Relaxed surfaces of Mn4Co3 (R-3)

Miller indices refer to the conventional cell with roughly a = 10.7 Å, c = 5.0 Å. A slab's termination, or an adsorbate's site, needn't be the most stable one. Unless it was free, the lattice is the bulk crystal's, which may come from another functional.

A (3-2-12) slab with C added as an adsorbate (1 C, 24 Co and 32 Mn atoms, net moment 104.5 μB), relaxed in RPBE with the first 28 atoms held:
57
Lattice="7.1002 0 0 2.373 11.7125 0 0 0 20.4896" pbc="T T F"
Mn 3.591 2.539 5.845
Mn 1.173 0.837 5.858
Mn 5.958 4.132 5.911
Mn 1.224 5.815 5.895
Mn 3.516 7.559 5.915
Mn 5.907 9.256 5.908
Mn 8.266 10.871 5.936
Co 3.591 5.019 6.025
Mn 5.893 6.671 5.956
Co 8.259 8.351 5.994
Co 3.548 10.077 6.011
Co 3.56 0.024 6.084
Co 5.914 1.66 6.07
Co 1.201 3.336 6.083
Mn 7.101 7.526 7.941
Mn 2.38 9.219 7.943
Co 0.022 0.007 7.982
Mn 4.767 0.836 7.988
Mn 2.369 1.672 7.981
Mn 7.086 2.519 7.986
Co 4.726 3.343 7.985
Mn 2.385 4.216 7.978
Co 7.118 5.023 7.968
Mn 4.733 5.85 7.987
Co 2.369 6.708 7.98
Co 4.736 8.364 7.973
Co 7.106 10.035 7.998
Mn 4.739 10.852 7.974
Co 3.561 0.009 9.994
Mn 1.186 0.83 10.047
Co 5.92 1.675 10.013
Co 1.175 3.336 10.03
Mn 5.9 4.172 9.962
Co 3.548 5.032 10.045
Co 5.948 6.688 10.021
Mn 3.62 7.544 9.965
Mn 8.331 8.39 10.037
Mn 5.916 9.203 10.006
Co 3.554 10.048 10.007
Mn 8.3 10.91 10.016
Mn 3.544 2.522 10.053
Mn 1.19 5.839 10.063
Co 4.779 8.385 11.922
Co 7.12 10.011 11.919
Co 2.388 1.701 12.003
Mn 4.724 3.344 12.022
Co 6.905 4.87 11.966
Co 2.56 6.887 11.965
Co 2.393 11.696 11.976
Mn 4.752 0.786 12.088
Mn 7.127 2.453 12.092
Mn 2.314 4.23 12.139
Mn 4.731 5.903 12.101
Mn 4.781 10.879 12.052
Mn 7.095 7.497 12.169
Mn 2.413 9.269 12.156
C 8.282 5.888 12.451

A (3-2-12) slab with C added as an adsorbate (1 C, 24 Co and 32 Mn atoms, net moment 104.5 μB), relaxed in RPBE with the first 28 atoms held:
57
Lattice="7.1002 0 0 2.373 11.7125 0 0 0 20.4896" pbc="T T F"
Mn 3.591 2.539 5.845
Mn 1.173 0.837 5.858
Mn 5.958 4.132 5.911
Mn 1.224 5.815 5.895
Mn 3.516 7.559 5.915
Mn 5.907 9.256 5.908
Mn 8.266 10.871 5.936
Co 3.591 5.019 6.025
Mn 5.893 6.671 5.956
Co 8.259 8.351 5.994
Co 3.548 10.077 6.011
Co 3.56 0.024 6.084
Co 5.914 1.66 6.07
Co 1.201 3.336 6.083
Mn 7.101 7.526 7.941
Mn 2.38 9.219 7.943
Co 0.022 0.007 7.982
Mn 4.767 0.836 7.988
Mn 2.369 1.672 7.981
Mn 7.086 2.519 7.986
Co 4.726 3.343 7.985
Mn 2.385 4.216 7.978
Co 7.118 5.023 7.968
Mn 4.733 5.85 7.987
Co 2.369 6.708 7.98
Co 4.736 8.364 7.973
Co 7.106 10.035 7.998
Mn 4.739 10.852 7.974
Co 3.58 0.019 10.017
Co 5.94 1.699 10.011
Co 1.2 3.342 10.013
Mn 5.936 4.2 10.006
Co 3.54 5.016 10.017
Mn 8.267 5.838 10.013
Co 5.923 6.699 10.028
Mn 3.554 7.498 9.95
Mn 8.317 8.396 10.04
Co 3.542 10.023 10.032
Mn 8.33 10.938 9.97
Mn 1.205 0.822 10.056
Mn 3.566 2.523 10.052
Mn 5.902 9.212 10.067
Co 2.347 6.724 11.895
Co 2.422 1.687 12.012
Mn 4.771 3.376 12.031
Co 7.062 5.05 11.975
Co 4.519 8.212 11.957
Co 7.305 10.199 11.959
Co 2.411 11.682 11.972
Mn 4.781 0.865 12.088
Mn 7.16 2.485 12.077
Mn 2.333 4.246 12.094
Mn 4.693 5.844 12.099
Mn 4.77 10.867 12.102
Mn 7.063 7.533 12.181
Mn 2.379 9.219 12.194
C 5.911 9.206 12.402

A (3-2-12) slab (24 Co and 32 Mn atoms, net moment 106.4 μB), relaxed in RPBE with the first 28 atoms held:
56
Lattice="7.1002 0 0 2.373 11.7125 0 0 0 20.4896" pbc="T T F"
Mn 3.591 2.539 5.845
Mn 1.173 0.837 5.858
Mn 5.958 4.132 5.911
Mn 1.224 5.815 5.895
Mn 3.516 7.559 5.915
Mn 5.907 9.256 5.908
Mn 8.266 10.871 5.936
Co 3.591 5.019 6.025
Mn 5.893 6.671 5.956
Co 8.259 8.351 5.994
Co 3.548 10.077 6.011
Co 3.56 0.024 6.084
Co 5.914 1.66 6.07
Co 1.201 3.336 6.083
Mn 7.101 7.526 7.941
Mn 2.38 9.219 7.943
Co 0.022 0.007 7.982
Mn 4.767 0.836 7.988
Mn 2.369 1.672 7.981
Mn 7.086 2.519 7.986
Co 4.726 3.343 7.985
Mn 2.385 4.216 7.978
Co 7.118 5.023 7.968
Mn 4.733 5.85 7.987
Co 2.369 6.708 7.98
Co 4.736 8.364 7.973
Co 7.106 10.035 7.998
Mn 4.739 10.852 7.974
Co 3.562 0.013 9.991
Mn 1.188 0.827 10.049
Co 5.934 1.685 10.016
Mn 3.569 2.523 10.05
Co 1.202 3.339 10.009
Mn 5.938 4.199 10.002
Co 3.552 5.025 10.021
Mn 1.187 5.833 10.011
Co 5.944 6.705 10.004
Mn 3.584 7.528 10.005
Mn 8.301 8.377 10.009
Mn 5.902 9.213 10.001
Co 3.546 10.04 10.009
Mn 8.302 10.909 10.018
Co 2.369 6.713 11.907
Co 4.757 8.392 11.92
Co 7.107 10.021 11.909
Co 2.41 1.698 11.994
Mn 4.777 3.377 12.029
Co 7.08 5.028 11.961
Co 2.395 11.683 11.984
Mn 4.762 0.791 12.08
Mn 7.155 2.491 12.074
Mn 2.345 4.232 12.095
Mn 4.712 5.918 12.078
Mn 7.077 7.505 12.141
Mn 2.394 9.211 12.134
Mn 4.775 10.892 12.055

A (3-2-12) slab with C added as an adsorbate (1 C, 30 Co and 40 Mn atoms, net moment 146.4 μB), relaxed in r2SCAN with the first 42 atoms held:
71
Lattice="7.0435 0 0 2.3527 11.6195 0 0 0 22.5282" pbc="T T F"
Mn 5.851 6.632 5.819
Co 3.508 0.053 5.934
Mn 1.167 0.825 5.9
Co 5.869 1.646 5.899
Mn 3.546 2.511 5.896
Co 1.21 3.286 5.946
Co 3.559 4.995 5.894
Co 8.194 8.294 5.879
Co 3.527 9.974 5.885
Mn 5.915 4.105 6.004
Mn 1.221 5.774 5.995
Mn 3.483 7.504 6.011
Mn 5.856 9.188 6.006
Mn 8.208 10.789 6.028
Mn 7.034 7.465 7.926
Mn 2.378 9.164 7.911
Co 0.031 0.016 7.977
Mn 4.754 0.823 7.97
Mn 2.341 1.654 8
Mn 6.996 2.501 7.968
Co 4.678 3.313 7.969
Mn 2.368 4.207 7.966
Co 7.062 4.986 7.955
Mn 4.684 5.796 7.996
Co 2.346 6.663 7.991
Co 4.698 8.294 7.965
Co 7.054 9.954 7.997
Mn 4.697 10.741 7.97
Mn 5.914 4.182 9.95
Co 3.516 0.017 10
Co 5.871 1.692 10.025
Mn 3.529 2.494 10.014
Co 1.187 3.297 10.003
Co 3.542 4.971 10.028
Mn 1.191 5.742 10.017
Co 5.91 6.653 10.008
Mn 3.596 7.448 10.014
Mn 8.227 8.304 10.014
Mn 5.814 9.16 10.014
Co 3.501 9.956 10.021
Mn 8.22 10.866 10.011
Mn 1.144 0.807 10.078
Mn 4.694 0.784 11.991
Mn 7.136 2.498 12.029
Co 2.355 6.653 12.037
Mn 4.698 10.796 11.993
Co 7.026 0.015 12.102
Co 2.381 1.664 12.084
Mn 4.726 3.332 12.072
Mn 2.315 4.166 12.072
Co 7.031 4.976 12.057
Mn 4.713 5.872 12.067
Mn 7.027 7.456 12.125
Co 4.705 8.315 12.064
Mn 2.356 9.15 12.108
Co 7.052 9.958 12.062
Co 5.896 1.753 14.043
Mn 1.189 5.826 14
Mn 3.548 7.433 14.019
Mn 5.908 9.128 14.04
Mn 1.132 0.877 14.085
Co 1.175 3.334 14.126
Mn 5.902 4.191 14.146
Co 3.536 4.953 14.125
Mn 8.151 10.875 14.12
Co 5.789 11.594 14.064
Mn 3.505 2.447 14.174
Co 5.881 6.654 14.156
Co 8.246 8.333 14.158
Mn 3.539 9.983 14.174
C 4.68 0.856 14.949

A (3-2-12) slab with O added as an adsorbate (30 Co, 40 Mn and 1 O atoms, net moment 147.9 μB), relaxed in r2SCAN with the first 42 atoms held:
71
Lattice="7.0435 0 0 2.3527 11.6195 0 0 0 22.5282" pbc="T T F"
Mn 5.851 6.632 5.819
Co 3.508 0.053 5.934
Mn 1.167 0.825 5.9
Co 5.869 1.646 5.899
Mn 3.546 2.511 5.896
Co 1.21 3.286 5.946
Co 3.559 4.995 5.894
Co 8.194 8.294 5.879
Co 3.527 9.974 5.885
Mn 5.915 4.105 6.004
Mn 1.221 5.774 5.995
Mn 3.483 7.504 6.011
Mn 5.856 9.188 6.006
Mn 8.208 10.789 6.028
Mn 7.034 7.465 7.926
Mn 2.378 9.164 7.911
Co 0.031 0.016 7.977
Mn 4.754 0.823 7.97
Mn 2.341 1.654 8
Mn 6.996 2.501 7.968
Co 4.678 3.313 7.969
Mn 2.368 4.207 7.966
Co 7.062 4.986 7.955
Mn 4.684 5.796 7.996
Co 2.346 6.663 7.991
Co 4.698 8.294 7.965
Co 7.054 9.954 7.997
Mn 4.697 10.741 7.97
Mn 5.914 4.182 9.95
Co 3.516 0.017 10
Co 5.871 1.692 10.025
Mn 3.529 2.494 10.014
Co 1.187 3.297 10.003
Co 3.542 4.971 10.028
Mn 1.191 5.742 10.017
Co 5.91 6.653 10.008
Mn 3.596 7.448 10.014
Mn 8.227 8.304 10.014
Mn 5.814 9.16 10.014
Co 3.501 9.956 10.021
Mn 8.22 10.866 10.011
Mn 1.144 0.807 10.078
Mn 4.718 3.33 12.045
Co 7.029 4.972 12.046
Co 2.358 6.648 12.033
Co 7.066 9.947 12.043
Mn 4.729 10.819 12.026
Co 7.038 0.009 12.052
Mn 4.693 0.778 12.054
Co 2.375 1.669 12.057
Mn 7.111 2.485 12.058
Mn 2.307 4.161 12.056
Mn 4.713 5.868 12.059
Mn 7.031 7.442 12.115
Co 4.709 8.322 12.081
Mn 2.367 9.143 12.09
Mn 1.167 0.859 14.038
Mn 1.196 5.796 14.002
Mn 3.555 7.4 14.029
Mn 5.948 9.11 14.035
Mn 8.22 10.811 14.035
Co 5.873 1.67 14.077
Mn 3.501 2.458 14.118
Co 1.202 3.317 14.117
Mn 5.916 4.163 14.113
Co 3.538 4.94 14.107
Co 8.257 8.279 14.127
Co 5.885 11.611 14.09
Co 5.892 6.633 14.152
Mn 3.574 9.942 14.227
O 2.624 11.265 15.194

A (3-2-12) slab with O added as an adsorbate (30 Co, 40 Mn and 1 O atoms, net moment 148.4 μB), relaxed in r2SCAN with the first 42 atoms held:
71
Lattice="7.0435 0 0 2.3527 11.6195 0 0 0 22.5282" pbc="T T F"
Mn 5.851 6.632 5.819
Co 3.508 0.053 5.934
Mn 1.167 0.825 5.9
Co 5.869 1.646 5.899
Mn 3.546 2.511 5.896
Co 1.21 3.286 5.946
Co 3.559 4.995 5.894
Co 8.194 8.294 5.879
Co 3.527 9.974 5.885
Mn 5.915 4.105 6.004
Mn 1.221 5.774 5.995
Mn 3.483 7.504 6.011
Mn 5.856 9.188 6.006
Mn 8.208 10.789 6.028
Mn 7.034 7.465 7.926
Mn 2.378 9.164 7.911
Co 0.031 0.016 7.977
Mn 4.754 0.823 7.97
Mn 2.341 1.654 8
Mn 6.996 2.501 7.968
Co 4.678 3.313 7.969
Mn 2.368 4.207 7.966
Co 7.062 4.986 7.955
Mn 4.684 5.796 7.996
Co 2.346 6.663 7.991
Co 4.698 8.294 7.965
Co 7.054 9.954 7.997
Mn 4.697 10.741 7.97
Mn 5.914 4.182 9.95
Co 3.516 0.017 10
Co 5.871 1.692 10.025
Mn 3.529 2.494 10.014
Co 1.187 3.297 10.003
Co 3.542 4.971 10.028
Mn 1.191 5.742 10.017
Co 5.91 6.653 10.008
Mn 3.596 7.448 10.014
Mn 8.227 8.304 10.014
Mn 5.814 9.16 10.014
Co 3.501 9.956 10.021
Mn 8.22 10.866 10.011
Mn 1.144 0.807 10.078
Mn 4.716 3.33 12.03
Co 2.359 6.649 12.036
Co 7.067 9.947 12.045
Mn 4.72 10.815 12.025
Co 7.028 0.005 12.08
Mn 4.686 0.776 12.07
Co 2.376 1.673 12.054
Mn 7.101 2.493 12.056
Mn 2.304 4.164 12.056
Co 7.031 4.975 12.053
Mn 4.717 5.86 12.054
Mn 7.042 7.443 12.121
Co 4.716 8.313 12.071
Mn 2.376 9.146 12.059
Mn 1.132 0.902 14.007
Mn 1.212 5.821 14.01
Mn 3.577 7.361 14.028
Mn 5.94 9.095 14.02
Co 5.843 1.723 14.087
Mn 3.507 2.467 14.133
Co 1.192 3.344 14.126
Mn 5.893 4.17 14.134
Co 3.55 4.914 14.093
Co 5.906 6.635 14.136
Mn 8.157 10.88 14.072
Co 5.828 11.604 14.119
Co 8.266 8.343 14.181
Mn 3.547 9.954 14.257
O 1.966 9.66 15.255

A (3-2-12) slab with O added as an adsorbate (30 Co, 40 Mn and 1 O atoms, net moment 147.1 μB), relaxed in r2SCAN with the first 42 atoms held:
71
Lattice="7.0435 0 0 2.3527 11.6195 0 0 0 22.5282" pbc="T T F"
Mn 5.851 6.632 5.819
Co 3.508 0.053 5.934
Mn 1.167 0.825 5.9
Co 5.869 1.646 5.899
Mn 3.546 2.511 5.896
Co 1.21 3.286 5.946
Co 3.559 4.995 5.894
Co 8.194 8.294 5.879
Co 3.527 9.974 5.885
Mn 5.915 4.105 6.004
Mn 1.221 5.774 5.995
Mn 3.483 7.504 6.011
Mn 5.856 9.188 6.006
Mn 8.208 10.789 6.028
Mn 7.034 7.465 7.926
Mn 2.378 9.164 7.911
Co 0.031 0.016 7.977
Mn 4.754 0.823 7.97
Mn 2.341 1.654 8
Mn 6.996 2.501 7.968
Co 4.678 3.313 7.969
Mn 2.368 4.207 7.966
Co 7.062 4.986 7.955
Mn 4.684 5.796 7.996
Co 2.346 6.663 7.991
Co 4.698 8.294 7.965
Co 7.054 9.954 7.997
Mn 4.697 10.741 7.97
Mn 5.914 4.182 9.95
Co 3.516 0.017 10
Co 5.871 1.692 10.025
Mn 3.529 2.494 10.014
Co 1.187 3.297 10.003
Co 3.542 4.971 10.028
Mn 1.191 5.742 10.017
Co 5.91 6.653 10.008
Mn 3.596 7.448 10.014
Mn 8.227 8.304 10.014
Mn 5.814 9.16 10.014
Co 3.501 9.956 10.021
Mn 8.22 10.866 10.011
Mn 1.144 0.807 10.078
Mn 4.72 3.338 12.027
Co 2.365 6.655 12.033
Co 7.054 9.944 12.05
Mn 4.728 10.816 12.031
Co 7.036 0.003 12.07
Mn 4.687 0.786 12.061
Co 2.38 1.676 12.06
Mn 7.103 2.489 12.06
Mn 2.306 4.163 12.052
Co 7.031 4.971 12.052
Mn 4.72 5.869 12.067
Mn 7.036 7.446 12.066
Co 4.716 8.321 12.07
Mn 2.373 9.142 12.109
Mn 1.134 0.887 14.02
Mn 1.24 5.785 14.001
Mn 3.548 7.431 14.026
Mn 8.185 10.847 14.03
Co 3.495 0.015 14.13
Co 5.845 1.713 14.079
Mn 3.513 2.492 14.137
Co 1.186 3.334 14.124
Mn 5.896 4.177 14.127
Co 3.571 4.941 14.07
Mn 5.872 9.165 14.061
Co 5.889 6.674 14.164
Co 8.227 8.332 14.177
Mn 3.539 9.991 14.17
O 6.737 7.932 15.224

A (3-2-12) slab (30 Co and 40 Mn atoms, net moment 147.6 μB), relaxed in r2SCAN with the first 42 atoms held:
70
Lattice="7.0435 0 0 2.3527 11.6195 0 0 0 22.5282" pbc="T T F"
Mn 5.851 6.632 5.819
Co 3.508 0.053 5.934
Mn 1.167 0.825 5.9
Co 5.869 1.646 5.899
Mn 3.546 2.511 5.896
Co 1.21 3.286 5.946
Co 3.559 4.995 5.894
Co 8.194 8.294 5.879
Co 3.527 9.974 5.885
Mn 5.915 4.105 6.004
Mn 1.221 5.774 5.995
Mn 3.483 7.504 6.011
Mn 5.856 9.188 6.006
Mn 8.208 10.789 6.028
Mn 7.034 7.465 7.926
Mn 2.378 9.164 7.911
Co 0.031 0.016 7.977
Mn 4.754 0.823 7.97
Mn 2.341 1.654 8
Mn 6.996 2.501 7.968
Co 4.678 3.313 7.969
Mn 2.368 4.207 7.966
Co 7.062 4.986 7.955
Mn 4.684 5.796 7.996
Co 2.346 6.663 7.991
Co 4.698 8.294 7.965
Co 7.054 9.954 7.997
Mn 4.697 10.741 7.97
Mn 5.914 4.182 9.95
Co 3.516 0.017 10
Co 5.871 1.692 10.025
Mn 3.529 2.494 10.014
Co 1.187 3.297 10.003
Co 3.542 4.971 10.028
Mn 1.191 5.742 10.017
Co 5.91 6.653 10.008
Mn 3.596 7.448 10.014
Mn 8.227 8.304 10.014
Mn 5.814 9.16 10.014
Co 3.501 9.956 10.021
Mn 8.22 10.866 10.011
Mn 1.144 0.807 10.078
Mn 4.716 3.335 12.026
Co 7.027 4.972 12.05
Co 2.357 6.654 12.032
Co 7.064 9.945 12.035
Mn 4.727 10.812 12.031
Co 7.04 0.003 12.074
Mn 4.691 0.782 12.062
Co 2.381 1.674 12.057
Mn 7.105 2.488 12.061
Mn 2.305 4.165 12.058
Mn 4.714 5.867 12.057
Mn 7.033 7.444 12.117
Co 4.712 8.314 12.061
Mn 2.377 9.144 12.103
Mn 1.144 0.887 14.024
Mn 1.201 5.817 13.998
Mn 3.554 7.419 14.022
Mn 5.926 9.102 14.016
Mn 8.185 10.836 14.031
Co 5.847 1.707 14.084
Mn 3.514 2.478 14.128
Co 1.189 3.343 14.131
Mn 5.887 4.164 14.125
Co 3.553 4.933 14.093
Co 5.883 6.633 14.142
Co 8.26 8.314 14.149
Co 5.849 11.614 14.135
Mn 3.557 9.98 14.205
